Relaxed structures from a DFT study of an adlayer of atomic Rh on Si-terminated MnP-type RhSi(011) (axes b < a < c)

They can include metastable forms and reference structures, such as a clean host or a free molecule. Learned potentials proposed many of the starting structures, and made any amorphous part.

A slab (Rh49Si48), relaxed in rev-vdW-DF2 with the first 48 atoms held:
97
Lattice="13.2151 0 0 -5.5688 11.9845 0 0 0 22.5" pbc="T T F"
Si 12.645 1.027 6
Si 5.431 1.414 6
Si 7.949 4.023 6
Si 0.735 4.41 6
Si 3.253 7.019 6
Si 9.255 7.406 6
Si -1.443 10.016 6
Si 4.559 10.403 6
Rh 10.353 0.718 6.726
Rh 1.421 2.201 6.726
Rh 5.657 3.714 6.726
Rh 9.94 5.197 6.726
Rh 0.961 6.71 6.726
Rh 5.244 8.194 6.726
Rh -3.735 9.707 6.726
Rh 0.548 11.19 6.726
Rh 3.475 0.243 6.992
Rh 7.711 1.756 6.992
Rh -1.221 3.239 6.992
Rh 3.015 4.752 6.992
Rh 7.298 6.235 6.992
Rh -1.681 7.748 6.992
Rh 2.602 9.231 6.992
Rh 6.838 10.744 6.992
Si 3.701 2.543 7.718
Si 9.702 2.93 7.718
Si -0.995 5.539 7.718
Si 5.006 5.926 7.718
Si 7.524 8.535 7.718
Si 0.31 8.922 7.718
Si 2.828 11.531 7.718
Si -4.386 11.918 7.718
Si 0.161 2.173 8.795
Si 6.162 2.559 8.795
Si 8.68 5.169 8.795
Si 1.466 5.556 8.795
Si 3.984 8.165 8.795
Si -3.23 8.552 8.795
Si -0.712 11.161 8.795
Si 5.289 11.548 8.795
Rh 6.848 0.35 9.521
Rh 11.084 1.863 9.521
Rh 2.152 3.346 9.521
Rh 6.388 4.859 9.521
Rh -2.544 6.343 9.521
Rh 1.692 7.856 9.521
Rh 5.975 9.339 9.521
Rh -3.004 10.852 9.521
Rh 8.436 2.909 9.73
Rh -0.473 4.393 9.735
Rh 3.746 5.916 9.73
Rh 8.046 7.389 9.742
Rh -0.95 8.912 9.737
Rh 3.35 10.383 9.73
Rh 7.567 11.908 9.737
Rh 4.231 1.418 9.754
Si 9.135 0.699 10.494
Si 1.925 1.089 10.478
Si 4.419 3.726 10.514
Si 10.443 4.081 10.494
Si -0.27 6.7 10.486
Si 5.75 7.08 10.494
Si 8.245 9.7 10.492
Si 1.06 10.064 10.478
Si 5.609 0.424 11.632
Si 7.019 3.786 11.569
Si 11.703 0.806 11.677
Si 0.927 3.467 11.669
Si 9.452 6.472 11.652
Si 2.31 6.786 11.652
Si 4.757 9.477 11.67
Si -2.381 9.784 11.66
Rh 7.153 6.157 12.248
Rh 3.305 0.161 12.254
Rh 7.686 1.563 12.283
Rh -1.383 3.174 12.268
Rh 3.037 4.584 12.293
Rh -1.675 7.579 12.273
Rh 2.452 9.164 12.257
Rh 6.842 10.577 12.286
Rh 0.722 1.18 12.503
Rh 5.035 2.557 12.478
Rh 0.324 5.638 12.506
Rh 4.525 7.173 12.497
Rh 8.846 8.641 12.511
Rh -0.152 10.155 12.502
Rh 4.148 11.648 12.532
Rh 9.261 4.201 12.576
Si 9.926 1.977 13.087
Si 2.73 2.348 13.056
Si -1.974 5.36 13.076
Si 0.558 7.943 13.055
Si 6.538 8.323 13.053
Si -4.146 10.945 13.054
Si 1.845 11.318 13.06
Si 5.106 5.053 13.32
Rh 6.873 3.843 13.911

A slab (Rh49Si48), relaxed in rev-vdW-DF2 with the first 48 atoms held:
97
Lattice="13.2151 0 0 -5.5688 11.9845 0 0 0 22.5" pbc="T T F"
Si 12.645 1.027 6
Si 5.431 1.414 6
Si 7.949 4.023 6
Si 0.735 4.41 6
Si 3.253 7.019 6
Si 9.255 7.406 6
Si -1.443 10.016 6
Si 4.559 10.403 6
Rh 10.353 0.718 6.726
Rh 1.421 2.201 6.726
Rh 5.657 3.714 6.726
Rh 9.94 5.197 6.726
Rh 0.961 6.71 6.726
Rh 5.244 8.194 6.726
Rh -3.735 9.707 6.726
Rh 0.548 11.19 6.726
Rh 3.475 0.243 6.992
Rh 7.711 1.756 6.992
Rh -1.221 3.239 6.992
Rh 3.015 4.752 6.992
Rh 7.298 6.235 6.992
Rh -1.681 7.748 6.992
Rh 2.602 9.231 6.992
Rh 6.838 10.744 6.992
Si 3.701 2.543 7.718
Si 9.702 2.93 7.718
Si -0.995 5.539 7.718
Si 5.006 5.926 7.718
Si 7.524 8.535 7.718
Si 0.31 8.922 7.718
Si 2.828 11.531 7.718
Si -4.386 11.918 7.718
Si 0.161 2.173 8.795
Si 6.162 2.559 8.795
Si 8.68 5.169 8.795
Si 1.466 5.556 8.795
Si 3.984 8.165 8.795
Si -3.23 8.552 8.795
Si -0.712 11.161 8.795
Si 5.289 11.548 8.795
Rh 6.848 0.35 9.521
Rh 11.084 1.863 9.521
Rh 2.152 3.346 9.521
Rh 6.388 4.859 9.521
Rh -2.544 6.343 9.521
Rh 1.692 7.856 9.521
Rh 5.975 9.339 9.521
Rh -3.004 10.852 9.521
Rh 4.225 1.395 9.736
Rh 8.439 2.929 9.707
Rh -0.479 4.386 9.745
Rh 3.745 5.92 9.733
Rh 8.048 7.386 9.737
Rh -0.942 8.919 9.744
Rh 3.354 10.381 9.734
Rh 7.567 11.911 9.73
Si 9.144 0.724 10.426
Si 1.928 1.084 10.48
Si 4.422 3.707 10.475
Si 10.451 4.062 10.501
Si -0.267 6.702 10.484
Si 5.756 7.07 10.484
Si 8.256 9.697 10.478
Si 1.064 10.07 10.519
Si 7.007 3.803 11.63
Si 5.631 0.438 11.671
Si 11.665 0.798 11.681
Si 0.897 3.456 11.673
Si 9.444 6.449 11.668
Si 2.31 6.797 11.669
Si 4.738 9.424 11.651
Si -2.361 9.786 11.673
Rh 7.686 1.59 12.114
Rh 6.841 10.563 12.242
Rh 3.317 0.171 12.263
Rh -1.404 3.137 12.309
Rh 3.008 4.576 12.256
Rh 7.143 6.158 12.271
Rh -1.677 7.573 12.272
Rh 2.431 9.155 12.296
Rh 4.109 11.576 12.39
Rh 0.706 1.162 12.494
Rh 5.014 2.637 12.486
Rh 9.226 4.144 12.505
Rh 0.313 5.633 12.504
Rh 4.544 7.153 12.508
Rh 8.845 8.631 12.497
Rh -0.135 10.187 12.554
Si 2.707 2.344 13.034
Si 5.24 4.936 13.038
Si 6.543 8.338 13.045
Si -4.148 10.937 13.034
Si -1.992 5.326 13.059
Si 0.547 7.941 13.06
Si 9.892 1.887 13.184
Si 1.887 11.344 13.226
Rh 8.365 0.932 14.636

A slab (Rh52Si48), relaxed in rev-vdW-DF2 with the first 48 atoms held:
100
Lattice="13.2151 0 0 -5.5688 11.9845 0 0 0 22.5" pbc="T T F"
Si 12.645 1.027 6
Si 5.431 1.414 6
Si 7.949 4.023 6
Si 0.735 4.41 6
Si 3.253 7.019 6
Si 9.255 7.406 6
Si -1.443 10.016 6
Si 4.559 10.403 6
Rh 10.353 0.718 6.726
Rh 1.421 2.201 6.726
Rh 5.657 3.714 6.726
Rh 9.94 5.197 6.726
Rh 0.961 6.71 6.726
Rh 5.244 8.194 6.726
Rh -3.735 9.707 6.726
Rh 0.548 11.19 6.726
Rh 3.475 0.243 6.992
Rh 7.711 1.756 6.992
Rh -1.221 3.239 6.992
Rh 3.015 4.752 6.992
Rh 7.298 6.235 6.992
Rh -1.681 7.748 6.992
Rh 2.602 9.231 6.992
Rh 6.838 10.744 6.992
Si 3.701 2.543 7.718
Si 9.702 2.93 7.718
Si -0.995 5.539 7.718
Si 5.006 5.926 7.718
Si 7.524 8.535 7.718
Si 0.31 8.922 7.718
Si 2.828 11.531 7.718
Si -4.386 11.918 7.718
Si 0.161 2.173 8.795
Si 6.162 2.559 8.795
Si 8.68 5.169 8.795
Si 1.466 5.556 8.795
Si 3.984 8.165 8.795
Si -3.23 8.552 8.795
Si -0.712 11.161 8.795
Si 5.289 11.548 8.795
Rh 6.848 0.35 9.521
Rh 11.084 1.863 9.521
Rh 2.152 3.346 9.521
Rh 6.388 4.859 9.521
Rh -2.544 6.343 9.521
Rh 1.692 7.856 9.521
Rh 5.975 9.339 9.521
Rh -3.004 10.852 9.521
Rh 4.222 1.392 9.732
Rh 8.44 2.918 9.707
Rh -0.473 4.388 9.742
Rh 3.742 5.941 9.73
Rh 3.35 10.38 9.749
Rh 7.57 11.916 9.746
Rh 8.038 7.379 9.768
Rh -0.931 8.931 9.759
Si 4.4 3.76 10.398
Si 9.164 0.708 10.464
Si 1.923 1.087 10.511
Si 10.44 4.07 10.514
Si -0.263 6.698 10.476
Si 5.761 7.055 10.537
Si 8.243 9.7 10.484
Si 1.081 10.047 10.562
Si 5.597 0.357 11.548
Si 7.016 3.79 11.545
Si 11.656 0.799 11.705
Si 0.941 3.439 11.69
Si 9.432 6.438 11.664
Si 2.322 6.807 11.672
Si 4.722 9.438 11.677
Si -2.398 9.769 11.651
Rh 7.651 1.543 12.089
Rh 3.029 4.564 12.221
Rh 3.28 0.123 12.31
Rh 4.944 2.544 12.271
Rh -1.383 3.151 12.275
Rh 7.148 6.098 12.338
Rh -1.682 7.556 12.257
Rh 6.828 10.555 12.267
Rh 2.421 9.184 12.369
Rh 0.705 1.175 12.518
Rh 0.331 5.635 12.494
Rh 4.537 7.12 12.543
Rh 8.836 8.622 12.503
Rh 4.107 11.603 12.465
Rh 9.267 4.186 12.595
Rh -0.22 10.168 12.569
Si -1.963 5.33 13.083
Si 0.536 7.94 13.079
Si 6.531 8.301 13.064
Si -4.173 10.927 13.071
Si 9.954 1.95 13.27
Si 2.693 2.324 13.278
Si 5.12 4.93 13.423
Si 1.964 11.257 13.536
Rh 5.673 0.616 13.904
Rh 6.91 3.493 13.862
Rh 8.313 1.176 14.639
Rh 4.268 3.158 14.693

A slab (Rh52Si48), relaxed in rev-vdW-DF2 with the first 48 atoms held:
100
Lattice="13.2151 0 0 -5.5688 11.9845 0 0 0 22.5" pbc="T T F"
Si 12.645 1.027 6
Si 5.431 1.414 6
Si 7.949 4.023 6
Si 0.735 4.41 6
Si 3.253 7.019 6
Si 9.255 7.406 6
Si -1.443 10.016 6
Si 4.559 10.403 6
Rh 10.353 0.718 6.726
Rh 1.421 2.201 6.726
Rh 5.657 3.714 6.726
Rh 9.94 5.197 6.726
Rh 0.961 6.71 6.726
Rh 5.244 8.194 6.726
Rh -3.735 9.707 6.726
Rh 0.548 11.19 6.726
Rh 3.475 0.243 6.992
Rh 7.711 1.756 6.992
Rh -1.221 3.239 6.992
Rh 3.015 4.752 6.992
Rh 7.298 6.235 6.992
Rh -1.681 7.748 6.992
Rh 2.602 9.231 6.992
Rh 6.838 10.744 6.992
Si 3.701 2.543 7.718
Si 9.702 2.93 7.718
Si -0.995 5.539 7.718
Si 5.006 5.926 7.718
Si 7.524 8.535 7.718
Si 0.31 8.922 7.718
Si 2.828 11.531 7.718
Si -4.386 11.918 7.718
Si 0.161 2.173 8.795
Si 6.162 2.559 8.795
Si 8.68 5.169 8.795
Si 1.466 5.556 8.795
Si 3.984 8.165 8.795
Si -3.23 8.552 8.795
Si -0.712 11.161 8.795
Si 5.289 11.548 8.795
Rh 6.848 0.35 9.521
Rh 11.084 1.863 9.521
Rh 2.152 3.346 9.521
Rh 6.388 4.859 9.521
Rh -2.544 6.343 9.521
Rh 1.692 7.856 9.521
Rh 5.975 9.339 9.521
Rh -3.004 10.852 9.521
Rh 8.438 2.915 9.721
Rh -0.477 4.388 9.734
Rh 3.743 5.929 9.735
Rh 3.353 10.384 9.742
Rh 7.566 11.911 9.734
Rh 4.219 1.405 9.761
Rh 8.049 7.401 9.772
Rh -0.938 8.916 9.756
Si 9.15 0.71 10.477
Si 1.915 1.086 10.493
Si 4.402 3.745 10.464
Si 10.444 4.065 10.494
Si -0.257 6.688 10.495
Si 5.749 7.07 10.503
Si 8.235 9.714 10.508
Si 1.082 10.059 10.535
Si 5.596 0.354 11.553
Si 7.005 3.76 11.566
Si 9.435 6.394 11.627
Si -2.419 9.742 11.579
Si 11.644 0.794 11.687
Si 0.919 3.471 11.67
Si 2.306 6.799 11.689
Si 4.728 9.432 11.672
Rh 7.621 1.529 12.126
Rh 3.293 0.115 12.264
Rh -1.389 3.147 12.255
Rh 3.021 4.57 12.275
Rh 7.134 6.087 12.269
Rh -1.72 7.521 12.29
Rh 2.418 9.168 12.326
Rh 6.845 10.553 12.275
Rh 4.964 2.556 12.412
Rh 0.679 1.169 12.489
Rh 0.318 5.64 12.527
Rh 4.544 7.126 12.519
Rh 8.843 8.528 12.477
Rh -0.234 10.115 12.538
Rh 4.124 11.597 12.463
Rh 9.257 4.166 12.558
Si 2.7 2.322 13.07
Si -1.982 5.3 13.11
Si 0.529 7.944 13.133
Si 6.54 8.299 13.062
Si 9.974 1.949 13.304
Si 5.205 4.902 13.266
Si -4.297 11.014 13.294
Si 2.06 11.176 13.589
Rh 5.757 0.427 13.889
Rh 6.947 3.523 13.928
Rh -2.536 9.824 13.948
Rh 8.328 1.168 14.648

A slab (Rh52Si48), relaxed in rev-vdW-DF2 with the first 48 atoms held:
100
Lattice="13.2151 0 0 -5.5688 11.9845 0 0 0 22.5" pbc="T T F"
Si 12.645 1.027 6
Si 5.431 1.414 6
Si 7.949 4.023 6
Si 0.735 4.41 6
Si 3.253 7.019 6
Si 9.255 7.406 6
Si -1.443 10.016 6
Si 4.559 10.403 6
Rh 10.353 0.718 6.726
Rh 1.421 2.201 6.726
Rh 5.657 3.714 6.726
Rh 9.94 5.197 6.726
Rh 0.961 6.71 6.726
Rh 5.244 8.194 6.726
Rh -3.735 9.707 6.726
Rh 0.548 11.19 6.726
Rh 3.475 0.243 6.992
Rh 7.711 1.756 6.992
Rh -1.221 3.239 6.992
Rh 3.015 4.752 6.992
Rh 7.298 6.235 6.992
Rh -1.681 7.748 6.992
Rh 2.602 9.231 6.992
Rh 6.838 10.744 6.992
Si 3.701 2.543 7.718
Si 9.702 2.93 7.718
Si -0.995 5.539 7.718
Si 5.006 5.926 7.718
Si 7.524 8.535 7.718
Si 0.31 8.922 7.718
Si 2.828 11.531 7.718
Si -4.386 11.918 7.718
Si 0.161 2.173 8.795
Si 6.162 2.559 8.795
Si 8.68 5.169 8.795
Si 1.466 5.556 8.795
Si 3.984 8.165 8.795
Si -3.23 8.552 8.795
Si -0.712 11.161 8.795
Si 5.289 11.548 8.795
Rh 6.848 0.35 9.521
Rh 11.084 1.863 9.521
Rh 2.152 3.346 9.521
Rh 6.388 4.859 9.521
Rh -2.544 6.343 9.521
Rh 1.692 7.856 9.521
Rh 5.975 9.339 9.521
Rh -3.004 10.852 9.521
Rh 8.435 2.91 9.742
Rh 3.752 5.911 9.729
Rh 8.041 7.386 9.742
Rh -0.951 8.921 9.732
Rh 4.229 1.415 9.755
Rh -0.48 4.401 9.756
Rh 3.343 10.38 9.751
Rh 7.583 11.924 9.756
Si 9.117 0.702 10.503
Si 1.943 1.076 10.524
Si 4.458 3.703 10.523
Si 10.429 4.082 10.509
Si -0.29 6.735 10.463
Si 5.747 7.079 10.519
Si 8.26 9.694 10.483
Si 1.058 10.059 10.501
Si 0.888 3.369 11.549
Si 5.608 0.429 11.638
Si 11.669 0.785 11.649
Si 7.001 3.787 11.58
Si 2.307 6.75 11.564
Si 4.764 9.494 11.635
Si 9.443 6.466 11.656
Si -2.374 9.788 11.67
Rh 2.959 4.519 12.147
Rh 3.303 0.172 12.285
Rh 7.69 1.56 12.318
Rh -1.416 3.124 12.321
Rh 7.155 6.17 12.27
Rh -1.668 7.572 12.273
Rh 2.463 9.109 12.279
Rh 6.845 10.561 12.263
Rh 0.256 5.554 12.428
Rh 0.636 1.146 12.517
Rh 5.033 2.544 12.514
Rh 8.858 8.644 12.51
Rh -0.143 10.123 12.519
Rh 4.14 11.632 12.534
Rh 9.232 4.194 12.584
Rh 4.549 7.261 12.57
Si 9.909 1.956 13.123
Si -1.994 5.362 13.12
Si 6.559 8.34 13.079
Si -4.142 10.941 13.092
Si 1.839 11.287 13.072
Si 0.534 7.901 13.259
Si 2.881 2.148 13.51
Si 5.004 5.245 13.593
Rh 1.061 3.472 13.884
Rh 6.782 3.921 13.892
Rh 2.288 6.507 13.922
Rh 3.545 4.003 14.745

A slab (Rh52Si48), relaxed in rev-vdW-DF2 with the first 48 atoms held:
100
Lattice="13.2151 0 0 -5.5688 11.9845 0 0 0 22.5" pbc="T T F"
Si 12.645 1.027 6
Si 5.431 1.414 6
Si 7.949 4.023 6
Si 0.735 4.41 6
Si 3.253 7.019 6
Si 9.255 7.406 6
Si -1.443 10.016 6
Si 4.559 10.403 6
Rh 10.353 0.718 6.726
Rh 1.421 2.201 6.726
Rh 5.657 3.714 6.726
Rh 9.94 5.197 6.726
Rh 0.961 6.71 6.726
Rh 5.244 8.194 6.726
Rh -3.735 9.707 6.726
Rh 0.548 11.19 6.726
Rh 3.475 0.243 6.992
Rh 7.711 1.756 6.992
Rh -1.221 3.239 6.992
Rh 3.015 4.752 6.992
Rh 7.298 6.235 6.992
Rh -1.681 7.748 6.992
Rh 2.602 9.231 6.992
Rh 6.838 10.744 6.992
Si 3.701 2.543 7.718
Si 9.702 2.93 7.718
Si -0.995 5.539 7.718
Si 5.006 5.926 7.718
Si 7.524 8.535 7.718
Si 0.31 8.922 7.718
Si 2.828 11.531 7.718
Si -4.386 11.918 7.718
Si 0.161 2.173 8.795
Si 6.162 2.559 8.795
Si 8.68 5.169 8.795
Si 1.466 5.556 8.795
Si 3.984 8.165 8.795
Si -3.23 8.552 8.795
Si -0.712 11.161 8.795
Si 5.289 11.548 8.795
Rh 6.848 0.35 9.521
Rh 11.084 1.863 9.521
Rh 2.152 3.346 9.521
Rh 6.388 4.859 9.521
Rh -2.544 6.343 9.521
Rh 1.692 7.856 9.521
Rh 5.975 9.339 9.521
Rh -3.004 10.852 9.521
Rh 8.44 2.92 9.741
Rh 3.743 5.912 9.718
Rh -0.956 8.915 9.732
Rh 4.218 1.395 9.753
Rh -0.479 4.401 9.752
Rh 8.049 7.402 9.751
Rh 3.346 10.379 9.757
Rh 7.59 11.925 9.757
Si 9.115 0.706 10.482
Si 4.454 3.71 10.477
Si 10.44 4.068 10.489
Si -0.282 6.732 10.469
Si 5.74 7.072 10.498
Si 8.251 9.709 10.502
Si 1.052 10.063 10.522
Si 1.948 1.067 10.577
Si 0.894 3.375 11.546
Si 5.612 0.454 11.649
Si 11.679 0.764 11.635
Si 9.428 6.402 11.632
Si 2.32 6.777 11.572
Si -2.374 9.781 11.582
Si 6.965 3.791 11.689
Si 4.754 9.43 11.66
Rh 2.933 4.54 12.128
Rh 3.323 0.184 12.336
Rh 7.708 1.567 12.261
Rh -1.405 3.115 12.314
Rh 7.118 6.13 12.252
Rh -1.697 7.544 12.296
Rh 2.453 9.108 12.287
Rh 6.854 10.543 12.277
Rh 0.259 5.549 12.424
Rh 0.617 1.15 12.549
Rh 5.005 2.618 12.462
Rh 9.225 4.152 12.507
Rh 8.855 8.533 12.461
Rh 4.139 11.604 12.497
Rh 4.569 7.183 12.569
Rh -0.134 10.152 12.592
Si 9.922 1.92 13.071
Si -1.991 5.322 13.104
Si 6.564 8.315 13.109
Si 1.841 11.31 13.081
Si 5.284 4.955 13.292
Si 0.477 7.938 13.323
Si -4.314 11.02 13.366
Si 2.954 2.164 13.603
Rh 1.111 3.457 13.876
Rh 2.218 6.541 13.92
Rh -2.525 9.814 13.917
Rh 3.652 4.162 14.641

A slab (Rh56Si48), relaxed in rev-vdW-DF2 with the first 48 atoms held:
104
Lattice="13.2151 0 0 -5.5688 11.9845 0 0 0 22.5" pbc="T T F"
Si 12.645 1.027 6
Si 5.431 1.414 6
Si 7.949 4.023 6
Si 0.735 4.41 6
Si 3.253 7.019 6
Si 9.255 7.406 6
Si -1.443 10.016 6
Si 4.559 10.403 6
Rh 10.353 0.718 6.726
Rh 1.421 2.201 6.726
Rh 5.657 3.714 6.726
Rh 9.94 5.197 6.726
Rh 0.961 6.71 6.726
Rh 5.244 8.194 6.726
Rh -3.735 9.707 6.726
Rh 0.548 11.19 6.726
Rh 3.475 0.243 6.992
Rh 7.711 1.756 6.992
Rh -1.221 3.239 6.992
Rh 3.015 4.752 6.992
Rh 7.298 6.235 6.992
Rh -1.681 7.748 6.992
Rh 2.602 9.231 6.992
Rh 6.838 10.744 6.992
Si 3.701 2.543 7.718
Si 9.702 2.93 7.718
Si -0.995 5.539 7.718
Si 5.006 5.926 7.718
Si 7.524 8.535 7.718
Si 0.31 8.922 7.718
Si 2.828 11.531 7.718
Si -4.386 11.918 7.718
Si 0.161 2.173 8.795
Si 6.162 2.559 8.795
Si 8.68 5.169 8.795
Si 1.466 5.556 8.795
Si 3.984 8.165 8.795
Si -3.23 8.552 8.795
Si -0.712 11.161 8.795
Si 5.289 11.548 8.795
Rh 6.848 0.35 9.521
Rh 11.084 1.863 9.521
Rh 2.152 3.346 9.521
Rh 6.388 4.859 9.521
Rh -2.544 6.343 9.521
Rh 1.692 7.856 9.521
Rh 5.975 9.339 9.521
Rh -3.004 10.852 9.521
Rh 3.756 5.939 9.744
Rh 8.054 7.393 9.725
Rh -0.944 8.914 9.732
Rh 7.564 11.934 9.736
Rh 4.215 1.383 9.764
Rh 8.452 2.928 9.767
Rh -0.471 4.404 9.76
Rh 3.346 10.371 9.768
Si 5.784 7.093 10.449
Si 8.212 9.773 10.417
Si 9.134 0.692 10.499
Si 4.437 3.694 10.473
Si 10.459 4.066 10.521
Si -0.254 6.701 10.504
Si 1.948 1.063 10.557
Si 1.064 10.041 10.562
Si 9.399 6.368 11.574
Si 2.238 6.766 11.565
Si 4.789 9.395 11.631
Si -2.42 9.762 11.577
Si 5.593 0.445 11.67
Si 11.721 0.801 11.659
Si 0.895 3.401 11.656
Si 6.911 3.705 11.678
Rh 2.912 4.522 12.116
Rh -1.744 7.526 12.145
Rh 7.064 6.004 12.169
Rh 3.305 0.105 12.343
Rh 7.71 1.526 12.263
Rh -1.418 3.168 12.311
Rh 8.765 8.584 12.268
Rh 6.853 10.616 12.279
Rh 4.491 7.068 12.385
Rh 2.506 9.107 12.375
Rh 4.947 2.607 12.505
Rh 9.164 4.132 12.52
Rh 0.271 5.563 12.514
Rh 0.72 1.162 12.554
Rh -0.137 10.138 12.615
Rh 4.186 11.61 12.57
Si 9.937 1.927 13.098
Si 1.862 11.284 13.082
Si 2.668 2.309 13.351
Si 5.151 4.9 13.362
Si -2.01 5.267 13.406
Si -4.23 10.94 13.364
Si 0.387 7.983 13.556
Rh 2.29 6.698 13.911
Rh 5.236 9.104 13.898
Rh -2.507 9.481 13.924
Rh 9.246 6.662 13.954
Si 6.806 7.317 14.089
Rh 3.382 4.125 14.64
Rh -1.328 7.012 14.745
Rh 7.965 9.223 14.657
Rh 4.818 6.516 14.995

A slab (Rh56Si48), relaxed in rev-vdW-DF2 with the first 48 atoms held:
104
Lattice="13.2151 0 0 -5.5688 11.9845 0 0 0 22.5" pbc="T T F"
Si 12.645 1.027 6
Si 5.431 1.414 6
Si 7.949 4.023 6
Si 0.735 4.41 6
Si 3.253 7.019 6
Si 9.255 7.406 6
Si -1.443 10.016 6
Si 4.559 10.403 6
Rh 10.353 0.718 6.726
Rh 1.421 2.201 6.726
Rh 5.657 3.714 6.726
Rh 9.94 5.197 6.726
Rh 0.961 6.71 6.726
Rh 5.244 8.194 6.726
Rh -3.735 9.707 6.726
Rh 0.548 11.19 6.726
Rh 3.475 0.243 6.992
Rh 7.711 1.756 6.992
Rh -1.221 3.239 6.992
Rh 3.015 4.752 6.992
Rh 7.298 6.235 6.992
Rh -1.681 7.748 6.992
Rh 2.602 9.231 6.992
Rh 6.838 10.744 6.992
Si 3.701 2.543 7.718
Si 9.702 2.93 7.718
Si -0.995 5.539 7.718
Si 5.006 5.926 7.718
Si 7.524 8.535 7.718
Si 0.31 8.922 7.718
Si 2.828 11.531 7.718
Si -4.386 11.918 7.718
Si 0.161 2.173 8.795
Si 6.162 2.559 8.795
Si 8.68 5.169 8.795
Si 1.466 5.556 8.795
Si 3.984 8.165 8.795
Si -3.23 8.552 8.795
Si -0.712 11.161 8.795
Si 5.289 11.548 8.795
Rh 6.848 0.35 9.521
Rh 11.084 1.863 9.521
Rh 2.152 3.346 9.521
Rh 6.388 4.859 9.521
Rh -2.544 6.343 9.521
Rh 1.692 7.856 9.521
Rh 5.975 9.339 9.521
Rh -3.004 10.852 9.521
Rh 8.461 2.924 9.739
Rh -0.477 4.388 9.73
Rh 3.742 5.917 9.744
Rh 3.36 10.394 9.745
Rh 4.227 1.417 9.76
Rh 8.046 7.398 9.772
Rh -0.942 8.908 9.775
Rh 7.572 11.91 9.754
Si 9.148 0.692 10.517
Si 1.918 1.11 10.488
Si 4.41 3.736 10.505
Si 10.467 4.083 10.522
Si -0.262 6.683 10.529
Si 5.745 7.071 10.509
Si 8.231 9.704 10.539
Si 1.09 10.058 10.476
Si 5.569 0.348 11.596
Si 11.623 0.733 11.59
Si 0.926 3.426 11.582
Si 6.964 3.745 11.555
Si 9.447 6.386 11.592
Si -2.479 9.701 11.569
Si 2.317 6.797 11.66
Si 4.72 9.424 11.671
Rh 3.238 0.051 12.135
Rh 7.616 1.501 12.116
Rh -1.357 3.137 12.237
Rh 3.026 4.579 12.29
Rh 7.133 6.072 12.28
Rh -1.725 7.531 12.307
Rh 2.408 9.152 12.282
Rh 6.812 10.513 12.326
Rh 5.004 2.53 12.443
Rh 0.615 1.086 12.472
Rh 9.155 4.093 12.496
Rh 4.54 7.133 12.532
Rh 8.828 8.522 12.544
Rh -0.213 10.084 12.464
Rh 4.087 11.542 12.54
Rh 0.365 5.636 12.584
Si 0.534 7.92 13.131
Si 6.533 8.278 13.122
Si 5.178 4.916 13.292
Si -1.78 5.127 13.416
Si 1.771 11.263 13.384
Si 2.947 2.29 13.513
Si -4.434 10.995 13.556
Si 9.499 2.081 13.662
Rh 11.46 0.995 13.894
Rh 0.956 3.283 13.91
Rh -2.474 9.902 13.915
Rh 5.213 0.322 14.042
Rh 6.954 3.61 13.957
Rh 9.588 6.247 13.952
Rh 2.519 0.456 14.739
Rh 7.763 1.073 14.762

A slab (Rh56Si48), relaxed in rev-vdW-DF2 with the first 48 atoms held:
104
Lattice="13.2151 0 0 -5.5688 11.9845 0 0 0 22.5" pbc="T T F"
Si 12.645 1.027 6
Si 5.431 1.414 6
Si 7.949 4.023 6
Si 0.735 4.41 6
Si 3.253 7.019 6
Si 9.255 7.406 6
Si -1.443 10.016 6
Si 4.559 10.403 6
Rh 10.353 0.718 6.726
Rh 1.421 2.201 6.726
Rh 5.657 3.714 6.726
Rh 9.94 5.197 6.726
Rh 0.961 6.71 6.726
Rh 5.244 8.194 6.726
Rh -3.735 9.707 6.726
Rh 0.548 11.19 6.726
Rh 3.475 0.243 6.992
Rh 7.711 1.756 6.992
Rh -1.221 3.239 6.992
Rh 3.015 4.752 6.992
Rh 7.298 6.235 6.992
Rh -1.681 7.748 6.992
Rh 2.602 9.231 6.992
Rh 6.838 10.744 6.992
Si 3.701 2.543 7.718
Si 9.702 2.93 7.718
Si -0.995 5.539 7.718
Si 5.006 5.926 7.718
Si 7.524 8.535 7.718
Si 0.31 8.922 7.718
Si 2.828 11.531 7.718
Si -4.386 11.918 7.718
Si 0.161 2.173 8.795
Si 6.162 2.559 8.795
Si 8.68 5.169 8.795
Si 1.466 5.556 8.795
Si 3.984 8.165 8.795
Si -3.23 8.552 8.795
Si -0.712 11.161 8.795
Si 5.289 11.548 8.795
Rh 6.848 0.35 9.521
Rh 11.084 1.863 9.521
Rh 2.152 3.346 9.521
Rh 6.388 4.859 9.521
Rh -2.544 6.343 9.521
Rh 1.692 7.856 9.521
Rh 5.975 9.339 9.521
Rh -3.004 10.852 9.521
Rh 4.213 1.383 9.748
Rh 3.755 5.932 9.729
Rh -0.955 8.907 9.748
Rh 7.575 11.909 9.741
Rh 8.45 2.937 9.751
Rh -0.477 4.409 9.776
Rh 8.054 7.399 9.752
Rh 3.339 10.389 9.763
Si 9.109 0.729 10.481
Si 4.446 3.688 10.464
Si 10.45 4.074 10.534
Si -0.291 6.711 10.541
Si 5.807 7.061 10.465
Si 8.268 9.713 10.517
Si 1.033 10.072 10.528
Si 1.935 1.069 10.558
Si 4.725 9.327 11.535
Si 11.695 0.746 11.579
Si 0.919 3.39 11.616
Si 9.406 6.432 11.589
Si 2.238 6.75 11.554
Si -2.417 9.785 11.61
Si 5.595 0.453 11.67
Si 6.919 3.762 11.684
Rh 2.927 4.517 12.109
Rh 6.745 10.515 12.176
Rh 3.308 0.169 12.315
Rh 7.713 1.545 12.26
Rh -1.4 3.113 12.292
Rh 7.084 6.093 12.32
Rh 4.454 7.071 12.335
Rh -1.677 7.573 12.31
Rh 2.419 9.089 12.291
Rh 4.965 2.617 12.492
Rh 9.145 4.092 12.506
Rh 0.319 5.526 12.51
Rh 8.763 8.561 12.519
Rh 4.098 11.504 12.457
Rh 0.72 1.229 12.61
Rh -0.16 10.157 12.601
Si 1.83 11.307 13.104
Si 9.878 1.909 13.283
Si -1.892 5.228 13.317
Si 2.698 2.348 13.371
Si 5.184 4.88 13.35
Si 0.478 7.94 13.355
Si -4.337 11.103 13.513
Rh 4.888 9.252 13.842
Rh 11.643 0.558 13.946
Rh 9.485 6.38 13.925
Rh 2.362 6.695 13.946
Si 6.822 7.938 13.872
Rh -2.583 9.768 13.938
Rh 3.4 4.195 14.643
Rh 5.1 6.627 14.836
Rh 7.338 10.034 14.765
